Relaxed point defects in PaSnIr (F-43m)

Each is one defect in a periodic cell, named by the atoms that it adds and removes. Nearby atoms may have rearranged, and its site needn't be the most stable one. Unless it was free, the lattice is the bulk crystal's, which may come from another functional.

One Ir vacancy (Ir19Pa20Sn20), relaxed in r2SCAN:
59
Lattice="-3.2971 6.5943 9.8914 9.8914 6.5943 3.2971 3.2971 6.5943 -9.8914" pbc="T T T"
Pa 3.364 6.663 -9.824
Sn 3.286 6.58 -6.579
Sn 6.61 9.906 -6.584
Ir 1.668 8.281 -4.958
Ir 11.557 11.556 -4.981
Pa 3.297 6.589 -3.29
Sn 3.298 9.892 -3.315
Pa 6.597 9.89 -3.299
Sn 9.894 9.892 -3.302
Pa 9.893 13.19 -3.295
Ir 4.944 8.247 -1.659
Ir 1.684 4.93 -1.632
Ir 8.243 11.54 -1.649
Ir 1.611 11.556 -1.63
Sn 3.294 6.573 0.003
Pa 6.594 6.592 0.001
Sn 0.003 9.912 0.003
Pa 3.296 9.885 -0.006
Sn 6.592 9.892 0.005
Pa 9.889 9.89 0.002
Sn 3.308 13.174 -0.015
Pa 6.593 13.19 -0.003
Sn 9.896 13.188 0.002
Pa 9.893 16.488 0
Pa 3.23 3.229 0.066
Ir 4.927 4.929 1.611
Ir 1.649 8.243 1.649
Ir 8.232 14.833 1.65
Ir 8.256 8.205 1.668
Ir 4.929 11.556 1.684
Pa 0.067 3.229 3.231
Pa 3.231 13.257 3.23
Sn 0.003 6.573 3.294
Pa 3.304 6.601 3.296
Sn 6.612 6.594 3.298
Pa 0.001 9.885 3.304
Sn 3.294 9.912 3.294
Pa 6.587 9.897 3.297
Sn 9.876 9.906 3.286
Sn 6.576 13.188 3.296
Pa 9.885 13.195 3.298
Pa 6.601 16.491 3.298
Ir 1.613 4.93 4.929
Ir 4.956 8.239 4.944
Ir 1.686 11.556 4.927
Ir 4.933 14.799 4.927
Ir -1.647 8.247 4.956
Ir 8.262 11.524 4.983
Pa 0.001 6.589 6.587
Sn 3.293 6.594 6.592
Sn -0.001 9.892 6.612
Pa 3.296 9.894 6.594
Sn 6.614 9.891 6.594
Sn 3.297 13.189 6.575
Pa 6.595 13.186 6.593
Ir 4.946 11.54 8.243
Ir 1.63 8.281 8.256
Sn 3.278 9.891 9.891
Sn 6.594 13.189 9.911
